Relaxed structures: F-43m ZnTe(111)B on R-3m B(10-11)

4 cells of ZnTe(111)B on 3 of B(10-11), with [1-10] along [2-31-1]; the film is strained by +2.3% and −1.5% in the plane and −0.2% along its normal. The learned potential PET-MAD placed the film on the substrate, for up to three pairs of terminations. DFT then relaxed up to 6 Å on each side of the interface, with the rest of the substrate held and the rest of the film rigid, and the same atoms of each slab alone.

The interface (144 B, 28 Te and 28 Zn atoms), relaxed in r2SCAN+rVV10:
200
Lattice="-7.344 -4.4025 0 7.344 -4.4025 0 0 0 51.84" pbc="T T F"
B -4.895 -3.325 6.813
B 0.001 -3.325 6.813
B 4.897 -3.325 6.813
B -2.446 -6.132 6.862
B 2.45 -6.132 6.862
B 0.002 -1.73 6.862
B 0.896 -6.925 7.249
B -1.552 -2.523 7.249
B 3.344 -2.523 7.249
B -0.899 -6.924 7.251
B -3.347 -2.522 7.251
B 1.549 -2.522 7.251
B -5.786 -3.996 8.109
B -4.008 -3.996 8.11
B -0.89 -3.996 8.109
B 0.888 -3.996 8.11
B 4.006 -3.996 8.109
B 5.784 -3.996 8.11
B -3.322 -5.492 8.175
B -1.572 -5.492 8.176
B 1.574 -5.492 8.175
B 3.324 -5.492 8.176
B -0.874 -1.09 8.175
B 0.876 -1.09 8.176
B -1.005 -6.967 9.041
B 1.007 -6.967 9.041
B -3.453 -2.564 9.041
B -1.441 -2.565 9.041
B 1.443 -2.564 9.041
B 3.455 -2.565 9.041
B -4.896 -3.492 9.525
B 0 -3.492 9.525
B 4.896 -3.492 9.525
B -2.448 -6.112 9.611
B 2.448 -6.112 9.611
B 0 -1.71 9.611
B 0.001 -6.441 10.648
B -2.447 -2.038 10.648
B 2.449 -2.038 10.648
B -4.896 -4.636 10.741
B 0 -4.636 10.741
B 4.896 -4.636 10.741
B -3.453 -5.583 11.224
B -1.443 -5.583 11.224
B 1.443 -5.583 11.224
B 3.453 -5.583 11.224
B -1.005 -1.181 11.224
B 1.005 -1.181 11.224
B -0.871 -7.053 12.071
B 0.871 -7.053 12.071
B -3.319 -2.65 12.071
B -1.577 -2.65 12.071
B 1.577 -2.65 12.071
B 3.319 -2.65 12.071
B -5.767 -4.156 12.151
B -4.025 -4.156 12.151
B -0.871 -4.156 12.151
B 0.871 -4.156 12.151
B 4.025 -4.156 12.151
B 5.767 -4.156 12.151
B -3.453 -5.625 12.998
B -1.443 -5.625 12.998
B 1.443 -5.625 12.998
B 3.453 -5.625 12.998
B -1.005 -1.223 12.998
B 1.005 -1.223 12.998
B 0 -6.568 13.5
B -2.448 -2.166 13.5
B 2.448 -2.166 13.5
B -4.896 -4.781 13.591
B 0 -4.781 13.591
B 4.896 -4.781 13.591
B -2.448 -5.066 14.646
B 2.448 -5.066 14.646
B 0 -0.664 14.646
B 0 -7.682 14.738
B -2.448 -3.279 14.738
B 2.448 -3.279 14.738
B -5.901 -4.222 15.24
B -3.891 -4.222 15.24
B -1.005 -4.222 15.24
B 1.005 -4.222 15.24
B 3.891 -4.222 15.24
B 5.901 -4.222 15.24
B -3.319 -5.691 16.086
B -1.577 -5.691 16.086
B 1.577 -5.691 16.086
B 3.319 -5.691 16.086
B -0.871 -1.289 16.086
B 0.871 -1.289 16.086
B -0.871 -7.197 16.166
B 0.871 -7.197 16.166
B -3.319 -2.795 16.166
B -1.577 -2.795 16.166
B 1.577 -2.795 16.166
B 3.319 -2.795 16.166
B -5.901 -4.264 17.013
B -3.891 -4.264 17.013
B -1.005 -4.264 17.013
B 1.005 -4.264 17.013
B 3.891 -4.264 17.013
B 5.901 -4.264 17.013
B -2.443 -5.199 17.505
B 2.437 -5.206 17.524
B 0.003 -0.805 17.505
B 0 -7.824 17.609
B -2.448 -3.414 17.609
B 2.449 -3.422 17.61
B 4.912 -3.701 18.645
B -2.423 -6.314 18.729
B -4.911 -3.69 18.657
B -0.006 -3.731 18.692
B 0.004 -1.931 18.716
B 2.422 -6.302 18.787
B -3.47 -2.857 19.219
B -1.429 -2.862 19.226
B 1.422 -2.895 19.243
B 3.465 -2.89 19.179
B 1.008 -7.269 19.31
B -1.001 -7.239 19.261
B -4.01 -4.33 20.044
B -3.36 -5.85 20.093
B -5.732 -4.342 20.105
B 4.023 -4.335 20.096
B 5.75 -4.296 20.094
B -0.881 -1.41 20.113
B 0.889 -1.44 20.119
B 3.342 -5.853 20.203
B -1.609 -5.796 20.206
B -0.886 -4.295 20.173
B 0.859 -4.329 20.209
B 1.585 -5.847 20.288
B 3.307 -2.915 20.935
B -0.999 -7.259 21.027
B -3.307 -2.91 20.982
B 1.522 -2.865 21.016
B -1.533 -2.839 20.998
B 0.993 -7.345 21.093
B -2.616 -6.432 21.53
B -4.761 -3.853 21.523
B 4.849 -3.732 21.527
B -0.006 -1.94 21.526
B -0.026 -3.632 21.588
B 2.555 -6.531 21.661
Zn 7.234 -4.45 22.371
Te -3.991 -5.309 23.206
Zn 4.865 -4.454 23.402
Te 2.93 -5.979 23.86
Te -0.261 -3.931 23.882
Zn -2.784 -3.547 24.727
Zn 1.145 -1.812 24.741
Te -0.45 -8.414 24.947
Zn 0.62 -6.057 25.09
Te -2.622 -3.861 27.373
Te 1.133 -1.752 27.459
Te 1.069 -6.064 27.63
Te 4.721 -3.886 27.551
Zn -1.413 -6.095 28.382
Zn -5.085 -3.894 28.382
Zn 2.259 -3.894 28.382
Zn -1.413 -1.693 28.382
Te -1.383 -6.094 31.019
Te -5.055 -3.893 31.019
Te 2.289 -3.893 31.019
Te -1.383 -1.692 31.019
Zn -0.189 -8.297 31.889
Zn -3.861 -6.095 31.889
Zn 3.483 -6.095 31.889
Zn -0.189 -3.894 31.889
Te -0.159 -8.296 34.526
Te -3.831 -6.094 34.526
Te 3.513 -6.094 34.526
Te -0.159 -3.893 34.526
Zn 1.035 -6.095 35.396
Zn -2.637 -3.894 35.396
Zn 4.707 -3.894 35.396
Zn 1.035 -1.693 35.396
Te 1.065 -6.094 38.033
Te -2.607 -3.893 38.033
Te 4.737 -3.893 38.033
Te 1.065 -1.692 38.033
Zn -1.413 -6.095 38.903
Zn -5.085 -3.894 38.903
Zn 2.259 -3.894 38.903
Zn -1.413 -1.693 38.903
Te -5.121 -3.899 41.527
Te 2.223 -3.891 41.527
Te -1.437 -1.694 41.529
Te -1.447 -6.097 41.553
Zn -0.251 -8.306 42.448
Zn -3.938 -6.097 42.442
Zn 3.417 -6.097 42.36
Zn -0.25 -3.889 42.444
Te 3.379 -6.099 45.036
Te -0.175 -8.48 45.1
Te -4.224 -6.098 45.085
Zn 0.717 -6.1 45.115
Zn -2.693 -4.061 45.121
Te -0.176 -3.718 45.095
Zn 4.651 -3.734 45.117

The strained slab of F-43m ZnTe(111)B alone (28 Te and 28 Zn atoms), relaxed in r2SCAN+rVV10:
56
Lattice="-7.344 -4.4025 0 7.344 -4.4025 0 0 0 34.56" pbc="T T F"
Te -3.808 -6.095 6.565
Te -0.111 -8.267 6.724
Te 3.437 -6.094 6.7
Te -0.112 -3.921 6.721
Zn -1.374 -1.691 7.273
Zn -2.695 -4.057 7.706
Zn 4.65 -3.73 7.708
Zn 1.261 -1.692 7.74
Zn 1.046 -6.092 7.909
Te -2.668 -3.904 10.367
Te 4.676 -3.894 10.367
Te 1.019 -1.698 10.382
Te 1.008 -6.1 10.476
Zn -1.477 -6.101 11.264
Zn -5.149 -3.9 11.264
Zn 2.195 -3.9 11.264
Zn -1.477 -1.698 11.264
Te -1.447 -6.1 13.901
Te -5.119 -3.898 13.901
Te 2.225 -3.898 13.901
Te -1.447 -1.697 13.901
Zn -0.253 -8.302 14.771
Zn -3.925 -6.101 14.771
Zn 3.419 -6.101 14.771
Zn -0.253 -3.9 14.771
Te -0.223 -8.301 17.408
Te -3.895 -6.1 17.408
Te 3.449 -6.1 17.408
Te -0.223 -3.898 17.408
Zn 0.971 -6.101 18.278
Zn -2.701 -3.9 18.278
Zn 4.643 -3.9 18.278
Zn 0.971 -1.698 18.278
Te 1.001 -6.1 20.915
Te -2.671 -3.898 20.915
Te 4.673 -3.898 20.915
Te 1.001 -1.697 20.915
Zn -1.477 -6.101 21.785
Zn -5.149 -3.9 21.785
Zn 2.195 -3.9 21.785
Zn -1.477 -1.698 21.785
Te -1.51 -6.102 24.435
Te -5.185 -3.905 24.409
Te 2.159 -3.896 24.409
Te -1.501 -1.699 24.411
Zn 3.353 -6.103 25.242
Zn -0.315 -8.312 25.33
Zn -4.002 -6.102 25.324
Zn -0.314 -3.894 25.326
Te 3.315 -6.104 27.918
Te -0.239 -8.486 27.982
Te -4.288 -6.103 27.967
Zn 0.653 -6.105 27.997
Zn -2.757 -4.066 28.003
Te -0.239 -3.723 27.977
Zn 4.587 -3.739 27.998

The interface (144 B, 28 Te and 28 Zn atoms), relaxed in r2SCAN+rVV10:
200
Lattice="-7.344 -4.4025 0 7.344 -4.4025 0 0 0 56" pbc="T T F"
B -4.895 -3.325 7.345
B 0.001 -3.325 7.345
B 4.897 -3.325 7.345
B -2.446 -6.132 7.393
B 2.45 -6.132 7.393
B 0.002 -1.73 7.393
B -0.899 -6.924 7.782
B 0.896 -6.925 7.781
B -3.347 -2.522 7.782
B -1.552 -2.523 7.781
B 1.549 -2.522 7.782
B 3.344 -2.523 7.781
B -5.786 -3.996 8.64
B -4.008 -3.996 8.641
B -0.89 -3.996 8.64
B 0.888 -3.996 8.641
B 4.006 -3.996 8.64
B 5.784 -3.996 8.641
B -3.322 -5.492 8.706
B -1.572 -5.492 8.707
B 1.574 -5.492 8.706
B 3.324 -5.492 8.707
B -0.874 -1.09 8.706
B 0.876 -1.09 8.707
B -1.005 -6.967 9.573
B 1.007 -6.967 9.572
B -3.453 -2.564 9.573
B -1.441 -2.565 9.572
B 1.443 -2.564 9.573
B 3.455 -2.565 9.572
B -2.448 -6.112 10.143
B 2.448 -6.112 10.143
B -4.896 -3.492 10.057
B 0 -3.492 10.057
B 4.896 -3.492 10.057
B 0 -1.71 10.143
B 0.001 -6.441 11.179
B -2.447 -2.038 11.179
B 2.449 -2.038 11.179
B -4.896 -4.636 11.272
B 0 -4.636 11.272
B 4.896 -4.636 11.272
B -3.453 -5.583 11.755
B -1.443 -5.583 11.755
B 1.443 -5.583 11.755
B 3.453 -5.583 11.755
B -1.005 -1.181 11.755
B 1.005 -1.181 11.755
B -0.871 -7.053 12.602
B 0.871 -7.053 12.602
B -3.319 -2.65 12.602
B -1.577 -2.65 12.602
B 1.577 -2.65 12.602
B 3.319 -2.65 12.602
B -5.767 -4.156 12.682
B -4.025 -4.156 12.682
B -0.871 -4.156 12.682
B 0.871 -4.156 12.682
B 4.025 -4.156 12.682
B 5.767 -4.156 12.682
B -3.453 -5.625 13.529
B -1.443 -5.625 13.529
B 1.443 -5.625 13.529
B 3.453 -5.625 13.529
B -1.005 -1.223 13.529
B 1.005 -1.223 13.529
B 0 -6.568 14.031
B -2.448 -2.166 14.031
B 2.448 -2.166 14.031
B -4.896 -4.781 14.123
B 0 -4.781 14.123
B 4.896 -4.781 14.123
B -2.448 -5.066 15.177
B 2.448 -5.066 15.177
B 0 -0.664 15.177
B 0 -7.682 15.269
B -2.448 -3.279 15.269
B 2.448 -3.279 15.269
B -5.901 -4.222 15.771
B -3.891 -4.222 15.771
B -1.005 -4.222 15.771
B 1.005 -4.222 15.771
B 3.891 -4.222 15.771
B 5.901 -4.222 15.771
B -3.319 -5.691 16.618
B -1.577 -5.691 16.618
B 1.577 -5.691 16.618
B 3.319 -5.691 16.618
B -0.871 -1.289 16.618
B 0.871 -1.289 16.618
B -0.871 -7.197 16.698
B 0.871 -7.197 16.698
B -3.319 -2.795 16.698
B -1.577 -2.795 16.698
B 1.577 -2.795 16.698
B 3.319 -2.795 16.698
B -5.901 -4.264 17.545
B -3.891 -4.264 17.545
B -1.005 -4.264 17.545
B 1.005 -4.264 17.545
B 3.891 -4.264 17.545
B 5.901 -4.264 17.545
B -2.441 -5.207 18.04
B 2.446 -5.199 18.034
B -0.003 -0.803 18.041
B -0.002 -7.822 18.145
B -2.448 -3.421 18.143
B 2.449 -3.41 18.14
B -4.909 -3.711 19.194
B 0.01 -3.716 19.191
B 4.906 -3.704 19.19
B -2.431 -6.318 19.279
B 2.44 -6.33 19.259
B -0.005 -1.916 19.282
B -3.457 -2.881 19.731
B 3.468 -2.844 19.747
B -1.008 -7.286 19.798
B 1.007 -7.256 19.788
B -1.418 -2.889 19.776
B 1.431 -2.847 19.762
B 3.352 -5.838 20.633
B -4.027 -4.319 20.644
B 0.891 -4.309 20.635
B 4.015 -4.307 20.599
B -1.559 -5.862 20.721
B -3.318 -5.83 20.693
B 1.589 -5.819 20.697
B -5.768 -4.3 20.674
B -0.843 -4.349 20.664
B 5.749 -4.342 20.673
B -0.888 -1.452 20.709
B 0.868 -1.418 20.709
B -3.328 -2.91 21.502
B -1.518 -2.925 21.548
B 1.534 -2.881 21.53
B 3.341 -2.872 21.518
B -0.907 -7.324 21.585
B 0.918 -7.273 21.579
B 2.531 -6.427 22.038
B -2.451 -6.458 22.108
B 0.054 -3.771 22.06
B 4.805 -3.787 22.054
B -4.875 -3.72 22.076
B -0.016 -2.05 22.107
Zn -4.917 -5.062 23.627
Te 3.748 -5.118 23.709
Zn 0.454 -4.458 24.018
Te -2.353 -5.428 24.129
Te 0.008 -1.275 24.201
Zn -2.145 -2.642 24.905
Zn 4.158 -3.127 25.349
Te 1.041 -5.068 27.099
Te -6.144 -5.076 27.455
Te -2.593 -2.919 27.47
Te 4.749 -3.023 27.786
Zn 2.191 -7.216 28.27
Zn -1.313 -5.117 28.264
Zn 2.133 -2.944 28.316
Zn -1.21 -0.833 28.331
Te 2.242 -7.324 30.964
Te -1.43 -5.123 30.964
Te 5.914 -5.123 30.964
Te 2.242 -2.922 30.964
Zn -0.236 -7.325 31.835
Zn -3.908 -5.124 31.835
Zn 3.436 -5.124 31.835
Zn -0.236 -2.923 31.835
Te -0.206 -7.324 34.471
Te -3.878 -5.123 34.471
Te 3.466 -5.123 34.471
Te -0.206 -2.922 34.471
Zn 0.988 -5.124 35.342
Zn -2.684 -2.923 35.342
Zn 4.66 -2.923 35.342
Zn 0.988 -0.722 35.342
Te 1.018 -5.123 37.978
Te -2.654 -2.922 37.978
Te 4.69 -2.922 37.978
Te 1.018 -0.72 37.978
Zn 2.212 -7.325 38.849
Zn -1.46 -5.124 38.849
Zn 5.884 -5.124 38.849
Zn 2.212 -2.923 38.849
Te 2.242 -7.324 41.486
Te -1.43 -5.123 41.486
Te 5.914 -5.123 41.486
Te 2.242 -2.922 41.486
Zn -0.236 -7.331 42.302
Zn -3.923 -5.123 42.34
Zn 3.435 -5.124 42.311
Zn -0.237 -2.917 42.303
Te -0.186 -7.428 44.968
Te 3.424 -5.127 45.047
Te -0.183 -2.815 44.971
Te -4.108 -5.119 45.062
Zn 0.84 -5.124 45.213
Zn -2.688 -3.008 45.289
Zn 4.65 -2.836 45.28
Zn 0.88 -0.713 46.449
Te 0.253 -0.705 48.772

The strained slab of F-43m ZnTe(111)B alone (28 Te and 28 Zn atoms), relaxed in r2SCAN+rVV10:
56
Lattice="-7.344 -4.4025 0 7.344 -4.4025 0 0 0 38.4" pbc="T T F"
Te 3.655 -5.163 6.713
Te -3.687 -5.078 6.713
Te -0.133 -2.919 6.689
Zn -2.536 -2.919 7.798
Zn 4.246 -2.92 7.841
Zn 1.432 -4.587 7.854
Zn 1.434 -1.254 7.852
Te 1.107 -5.138 10.398
Te -2.555 -2.924 10.423
Te 4.81 -2.925 10.407
Te 1.108 -0.712 10.398
Zn 2.328 -7.328 11.268
Zn -1.376 -5.104 11.27
Zn 5.969 -5.149 11.27
Zn 2.312 -2.926 11.278
Te 2.281 -7.336 13.909
Te -1.391 -5.135 13.909
Te 5.953 -5.135 13.909
Te 2.281 -2.934 13.909
Zn -0.197 -7.338 14.78
Zn -3.869 -5.136 14.78
Zn 3.475 -5.136 14.78
Zn -0.197 -2.935 14.78
Te -0.167 -7.336 17.416
Te -3.839 -5.135 17.416
Te 3.505 -5.135 17.416
Te -0.167 -2.934 17.416
Zn 1.027 -5.136 18.287
Zn -2.645 -2.935 18.287
Zn 4.699 -2.935 18.287
Zn 1.027 -0.734 18.287
Te 1.057 -5.135 20.923
Te -2.615 -2.934 20.923
Te 4.729 -2.934 20.923
Te 1.057 -0.733 20.923
Zn 2.251 -7.338 21.794
Zn -1.421 -5.136 21.794
Zn 5.923 -5.136 21.794
Zn 2.251 -2.935 21.794
Te 2.281 -7.336 24.43
Te -1.391 -5.135 24.43
Te 5.953 -5.135 24.43
Te 2.281 -2.934 24.43
Zn -0.197 -7.343 25.247
Zn -0.197 -2.929 25.247
Zn -3.884 -5.135 25.285
Zn 3.474 -5.136 25.256
Te -0.147 -7.44 27.913
Te -0.144 -2.827 27.916
Te -4.069 -5.131 28.007
Te 3.463 -5.139 27.992
Zn 0.879 -5.136 28.158
Zn -2.649 -3.02 28.234
Zn 4.689 -2.848 28.225
Zn 0.92 -0.725 29.394
Te 0.292 -0.717 31.717
